Relaxed structures from a DFT study of the Σ3 (11-1)/(-1-15)[1-10] asymmetric tilt grain boundary in rock-salt MgO

They can include metastable forms and reference structures, such as a clean host or a free molecule. Learned potentials proposed many of the starting structures, and made any amorphous part.

One form of the boundary (45 Mg and 45 O atoms), relaxed in r2SCAN:
90
Lattice="2.9725 0 0 1.4863 7.7228 0 -1.4863 1.9787 38.1735" pbc="T T T"
Mg 0.743 1.285 0.001
Mg 2.229 3.861 0
Mg 3.716 6.438 -0.001
O 2.229 0.424 1.212
O 0.743 3.004 1.208
O 2.229 5.582 1.22
Mg 2.229 2.145 2.426
Mg 3.716 4.722 2.428
Mg 2.229 7.291 2.428
O 0.743 1.278 3.621
O 2.229 3.868 3.628
O 3.716 6.437 3.675
Mg 2.229 0.431 4.817
Mg 0.743 3.052 4.861
Mg 2.229 5.532 4.891
O 2.229 2.113 5.976
O 0.743 4.712 6.072
O 2.229 7.365 6.164
Mg 0.743 1.45 7.073
Mg 3.716 6.295 7.246
Mg 2.229 3.865 7.714
O 0.743 2.774 8.416
O 2.229 5.768 8.431
Mg 2.229 6.959 9.899
O 3.716 8.204 10.098
Mg 0.743 2.092 10.281
O 2.229 3.322 11.056
Mg 0.743 4.631 11.461
O 2.229 6.137 11.708
Mg 3.716 7.653 12.212
O 0.743 1.262 12.636
Mg 2.229 2.678 12.994
O 0.743 4.155 13.445
Mg 2.229 5.566 13.84
O 0.743 6.987 14.213
Mg 2.229 8.431 14.639
O 2.229 2.133 15.047
Mg 0.743 3.561 15.445
O 2.229 4.997 15.857
Mg 0.743 6.422 16.258
O 2.229 7.851 16.656
Mg 2.229 1.563 17.064
O 0.743 2.991 17.47
Mg 2.229 4.421 17.874
O 0.743 5.853 18.279
Mg 2.229 7.281 18.683
O -0.743 0.989 19.087
Mg 0.743 2.42 19.491
O 2.229 3.849 19.894
Mg 0.743 5.28 20.3
O 2.229 6.71 20.703
Mg 0.743 8.138 21.11
O 0.743 1.85 21.518
Mg 2.229 3.28 21.916
O 0.743 4.704 22.317
Mg 2.229 6.14 22.729
O 0.743 7.568 23.127
Mg 0.743 1.271 23.534
O 2.229 2.715 23.961
Mg 0.743 4.135 24.333
O 2.229 5.546 24.728
Mg 0.743 7.024 25.179
O 2.229 8.44 25.537
Mg -0.743 2.049 25.961
O 0.743 3.565 26.465
Mg 2.229 5.071 26.712
O 0.743 6.379 27.117
Mg 2.229 7.61 27.893
O -0.743 1.497 28.075
Mg 0.743 2.743 28.275
O 0.743 3.934 29.742
O 2.229 6.927 29.757
Mg 0.743 5.837 30.459
Mg -0.743 3.407 30.927
Mg 2.229 8.251 31.101
O 0.743 2.337 32.009
O 2.229 4.99 32.102
O 0.743 7.589 32.197
Mg 0.743 4.169 33.282
Mg 2.229 6.65 33.312
Mg 0.743 9.27 33.356
O -0.743 3.264 34.498
O 0.743 5.833 34.546
O 2.229 8.423 34.553
Mg 0.743 2.41 35.745
Mg -0.743 4.98 35.745
Mg 0.743 7.556 35.748
O 0.743 4.119 36.953
O 2.229 6.698 36.965
O 0.743 9.277 36.961

One form of the boundary (43 Mg and 43 O atoms), relaxed in r2SCAN:
86
Lattice="2.9725 0 0 1.4863 7.7228 0 -1.4863 1.5481 36.5539" pbc="T T T"
O 0.743 1.286 -0.004
O 2.229 3.861 0
O 3.716 6.436 0.004
Mg 2.229 0.43 1.215
Mg 0.743 2.998 1.211
Mg 2.229 5.582 1.214
O 2.229 2.14 2.419
O 3.716 4.726 2.435
O 2.229 7.293 2.428
Mg 2.229 3.85 3.627
Mg 3.716 6.445 3.643
Mg 0.743 1.287 3.653
O 0.743 2.999 4.808
O 2.229 0.403 4.86
O 2.229 5.619 4.895
Mg 0.743 4.632 6.04
Mg 2.229 2.225 6.126
Mg 2.229 7.325 6.051
O 2.229 3.949 7.147
O 0.743 1.222 7.176
O 3.716 6.5 7.716
Mg 2.229 0.739 8.344
Mg 2.229 5.363 8.386
O 2.229 1.825 9.872
Mg 0.743 3.044 10.112
O 2.229 4.699 10.292
Mg 0.743 5.979 11.086
O 2.229 7.309 11.436
Mg 2.229 1.049 11.679
O 0.743 2.563 12.2
Mg 2.229 3.892 12.659
O 0.743 5.322 13.007
Mg 2.229 6.807 13.43
O 3.716 8.22 13.823
Mg 0.743 1.91 14.209
O 2.229 3.349 14.649
Mg 0.743 4.776 15.051
O 2.229 6.208 15.438
Mg 0.743 7.646 15.849
O 0.743 1.345 16.255
Mg 2.229 2.772 16.657
O 0.743 4.208 17.065
Mg 2.229 5.637 17.47
O 0.743 7.066 17.871
Mg 0.743 0.774 18.277
O 2.229 2.205 18.683
Mg 0.743 3.633 19.084
O 2.229 5.063 19.489
Mg 0.743 6.499 19.897
O 2.229 7.926 20.299
Mg 2.229 1.625 20.705
O 0.743 3.063 21.116
Mg 2.229 4.495 21.503
O 0.743 5.922 21.905
Mg 2.229 7.36 22.345
O -0.743 1.051 22.731
Mg 0.743 2.464 23.123
O 2.229 3.949 23.547
Mg 0.743 5.379 23.895
O 2.229 6.708 24.354
Mg 0.743 8.222 24.875
O 0.743 1.962 25.118
Mg 2.229 3.292 25.468
O 0.743 4.572 26.262
Mg 2.229 6.227 26.442
O 0.743 7.446 26.682
Mg 0.743 3.908 28.168
Mg 0.743 8.532 28.21
O -0.743 2.771 28.838
O 0.743 5.321 29.407
O 2.229 8.049 29.378
Mg 0.743 7.046 30.428
Mg 0.743 1.946 30.503
Mg 2.229 4.639 30.514
O 0.743 3.652 31.659
O 2.229 6.271 31.746
O 0.743 8.868 31.694
Mg -0.743 2.826 32.911
Mg 0.743 5.42 32.927
Mg 2.229 7.984 32.901
O 0.743 1.977 34.126
O -0.743 4.545 34.119
O 0.743 7.131 34.135
Mg 0.743 3.689 35.34
Mg 2.229 6.273 35.342
Mg 0.743 8.841 35.339

One form of the boundary (41 Mg and 41 O atoms), relaxed in r2SCAN:
82
Lattice="2.9725 0 0 1.4863 7.7228 0 0 -0.3055 35.3692" pbc="T T T"
O 0 0 0
O 1.486 2.57 -0.003
O 2.973 5.153 0.003
Mg 2.973 1.708 1.211
Mg 1.486 4.289 1.208
Mg 2.973 6.874 1.221
O 1.486 0.853 2.438
O 2.973 3.426 2.416
O 1.486 6.018 2.427
Mg 1.486 2.549 3.614
Mg 2.973 5.175 3.611
Mg 2.973 0.002 3.7
O 1.486 4.3 4.789
O 2.973 1.71 4.873
O 2.973 6.864 4.904
Mg 2.973 3.458 5.906
Mg 1.486 5.947 6.103
Mg 1.486 0.91 6.215
O 1.486 2.67 7.217
O 2.973 5.129 7.291
O 1.486 7.638 7.404
Mg 2.973 3.345 8.308
Mg 2.973 6.801 8.345
O 2.973 3.84 10.106
O 2.973 6.628 10.409
Mg 1.486 5.03 10.476
Mg 2.973 0.218 11.192
O 1.486 1.526 11.645
Mg 2.973 2.961 11.872
O 1.486 4.509 12.448
Mg 2.973 5.84 12.924
O 1.486 7.256 13.19
Mg 1.486 1.014 13.616
O 2.973 2.43 14.035
Mg 1.486 3.835 14.43
O 2.973 5.288 14.881
Mg 1.486 6.716 15.275
O 1.486 0.415 15.645
Mg 2.973 1.854 16.055
O 1.486 3.278 16.47
Mg 2.973 4.707 16.88
O 1.486 6.145 17.291
Mg 1.486 -0.153 17.685
O 2.973 1.272 18.079
Mg 1.486 2.711 18.489
O 2.973 4.139 18.899
Mg 1.486 5.563 19.314
O 2.973 7.002 19.724
Mg 2.973 0.701 20.094
O 1.486 2.13 20.488
Mg 2.973 3.583 20.939
O 1.486 4.987 21.334
Mg 2.973 6.403 21.754
O 2.973 0.161 22.179
Mg 1.486 1.577 22.446
O 2.973 2.908 22.922
Mg 1.486 4.456 23.498
O 2.973 5.891 23.724
Mg 1.486 7.2 24.178
Mg 2.973 2.388 24.893
O 1.486 0.789 24.96
O 1.486 3.577 25.264
Mg 1.486 0.617 27.024
Mg 1.486 4.072 27.061
O 2.973 -0.221 27.965
O 1.486 2.289 28.078
O 2.973 4.747 28.152
Mg 2.973 6.507 29.154
Mg 2.973 1.47 29.266
Mg 1.486 3.959 29.464
O 1.486 0.554 30.466
O 1.486 5.707 30.497
O 2.973 3.117 30.58
Mg 1.486 7.416 31.67
Mg 1.486 2.243 31.758
Mg 2.973 4.868 31.755
O 2.973 1.399 32.942
O 2.973 6.564 32.932
O 1.486 3.991 32.953
Mg 1.486 0.543 34.148
Mg 2.973 3.128 34.161
Mg 1.486 5.709 34.158

One form of the boundary (90 Mg and 90 O atoms), relaxed in r2SCAN:
180
Lattice="5.945 0 0 -1.4863 7.7228 0 1.5 2.6238 37.6137" pbc="T T T"
O 0 0 0
O 2.973 0 0
O 0 5.15 0.007
O 2.973 5.152 0.008
Mg 0.001 1.713 1.214
Mg 2.971 1.715 1.214
Mg 1.486 4.287 1.208
Mg 4.458 4.29 1.214
Mg -0.002 6.869 1.217
Mg 2.975 6.868 1.214
O 1.485 0.854 2.427
O 4.46 0.853 2.417
O 0.006 3.428 2.419
O 2.966 3.433 2.413
O 1.487 6.014 2.445
O 4.458 6.014 2.444
Mg 4.461 2.578 3.644
Mg 0.009 5.129 3.634
Mg 2.963 5.126 3.634
Mg 1.495 7.727 3.634
Mg 1.484 2.587 3.653
Mg 4.451 7.739 3.65
O -0.015 1.675 4.849
O 2.985 1.703 4.795
O 4.459 4.272 4.794
O 1.484 4.324 4.852
O -0.013 6.902 4.917
O 2.987 6.908 4.931
Mg 4.455 5.868 5.926
Mg 1.57 0.94 5.994
Mg 4.378 1.001 6.073
Mg 1.485 5.957 6.11
Mg 0.027 3.417 6.183
Mg 2.936 3.445 6.199
O 1.483 2.499 7.057
O 4.459 2.621 7.195
O 3.081 5.244 7.241
O -0.121 5.273 7.247
O 1.505 7.689 7.429
Mg 0.013 6.807 8.388
Mg 2.952 6.755 8.388
Mg 4.447 4.243 8.519
O 4.428 8.027 8.507
Mg 1.423 2.083 8.906
Mg 4.566 1.865 9.052
O 2.985 3.166 9.518
O -0.011 3.254 9.555
Mg 1.491 4.591 9.956
O 0.117 6.182 10.208
O 2.87 6.161 10.214
Mg 4.479 7.461 10.704
Mg 1.482 7.49 10.907
O 1.503 1.181 11.018
O 4.457 1.155 11.018
Mg 3.022 2.668 11.469
Mg 5.912 2.674 11.494
O 1.495 4.068 11.926
O 4.464 4.018 12.054
Mg -0.038 5.427 12.301
Mg 3.023 5.427 12.3
O 4.466 6.9 12.694
O 1.494 6.894 12.769
Mg -0.003 8.343 13.15
Mg 2.989 8.332 13.163
O 2.973 2.013 13.529
O 5.958 2.015 13.527
Mg 1.496 3.469 13.941
Mg 4.462 3.458 13.968
O 0.012 4.895 14.37
O 2.974 4.897 14.372
Mg 1.492 6.311 14.76
Mg 4.467 6.309 14.762
O 0.001 7.748 15.163
O 2.986 7.75 15.163
Mg 2.976 1.453 15.569
Mg 5.955 1.455 15.575
O 1.493 2.883 15.97
O 4.466 2.881 15.973
Mg 2.977 4.318 16.38
Mg 5.954 4.318 16.379
O 1.493 5.749 16.791
O 4.466 5.746 16.788
Mg 0.006 7.174 17.19
Mg 2.98 7.175 17.189
O 1.493 8.605 17.591
O 4.466 8.606 17.594
Mg 1.493 2.313 17.997
Mg 4.465 2.313 17.997
O 2.979 3.742 18.4
O 5.952 3.742 18.4
Mg 1.493 5.174 18.808
Mg 4.466 5.173 18.806
O 0.006 6.605 19.214
O 2.98 6.605 19.214
Mg 1.493 8.034 19.616
Mg 4.465 8.034 19.617
O 1.493 1.741 20.02
O 4.466 1.741 20.022
Mg 2.979 3.172 20.425
Mg 5.952 3.172 20.424
O 1.493 4.601 20.826
O 4.465 4.598 20.823
Mg 0.004 6.029 21.234
Mg 2.982 6.029 21.234
O 1.493 7.466 21.64
O 4.465 7.464 21.644
Mg 0.004 8.891 22.039
Mg 2.983 8.894 22.045
O 2.973 2.597 22.451
O 5.958 2.599 22.45
Mg 1.492 4.037 22.852
Mg 4.467 4.036 22.854
O 2.984 5.45 23.242
O 5.946 5.452 23.244
Mg 1.497 6.888 23.645
Mg 4.462 6.878 23.672
O 0.001 8.331 24.086
O 2.986 8.333 24.085
Mg 2.97 2.014 24.451
Mg 5.962 2.004 24.463
O 4.465 3.453 24.845
O 1.493 3.447 24.92
Mg 2.936 4.919 25.314
Mg 5.997 4.919 25.313
O 1.495 6.329 25.56
O 4.464 6.279 25.687
Mg 0.047 7.673 26.119
Mg 2.937 7.679 26.145
O 1.502 9.191 26.595
O 4.456 9.165 26.596
Mg 4.476 2.856 26.707
Mg 1.48 2.886 26.91
O 3.089 4.186 27.399
O 5.842 4.164 27.405
Mg 4.467 5.756 27.658
O 5.97 7.093 28.059
O 2.974 7.181 28.096
Mg 1.393 8.482 28.562
Mg 4.536 8.264 28.707
O 1.53 2.319 29.107
Mg 1.511 6.104 29.095
Mg 5.946 3.539 29.226
Mg 3.007 3.592 29.225
O 4.454 2.657 30.185
O 2.878 5.103 30.372
O 6.079 5.074 30.367
O 1.5 7.726 30.419
O 4.476 7.847 30.556
Mg 3.023 6.902 31.415
Mg 5.932 6.929 31.431
Mg 4.474 4.389 31.503
Mg 1.581 9.345 31.541
Mg 4.389 9.406 31.62
Mg 1.503 4.479 31.688
O 2.972 3.438 32.683
O 5.972 3.445 32.697
O 4.475 6.023 32.762
O 1.5 6.074 32.82
O 2.974 8.644 32.819
O 5.973 8.672 32.765
Mg 1.507 2.608 33.964
Mg 4.463 2.62 33.98
Mg 2.996 5.221 33.98
Mg 5.95 5.217 33.979
Mg 1.498 7.768 33.97
Mg 4.475 7.76 33.961
O 1.501 4.333 35.17
O 4.472 4.332 35.169
O 2.992 6.914 35.201
O 5.953 6.918 35.194
O 1.499 9.494 35.196
O 4.474 9.492 35.187
Mg 2.984 3.478 36.4
Mg 5.961 3.478 36.396
Mg 1.5 6.057 36.399
Mg 4.472 6.06 36.405
Mg 2.988 8.632 36.399
Mg 5.958 8.633 36.4
O 2.986 5.194 37.606
O 5.959 5.197 37.607

The cleaved cell (6 Mg and 6 O atoms, net moment 1 μB), relaxed in r2SCAN:
12
Lattice="1.4863 2.5743 0 -1.4863 2.5743 0 0 0 27.5623" pbc="T T F"
Mg 0.001 3.432 7.238
O -1.486 2.574 8.405
Mg 0.001 1.716 9.71
O 0.001 3.432 10.833
Mg -1.486 2.574 12.142
O 0.001 1.716 13.265
Mg 0.001 3.432 14.574
O -1.486 2.574 15.697
Mg 0.001 1.716 17.007
O 0.001 3.432 18.12
Mg -1.486 2.574 19.472
O 0.001 1.716 20.324
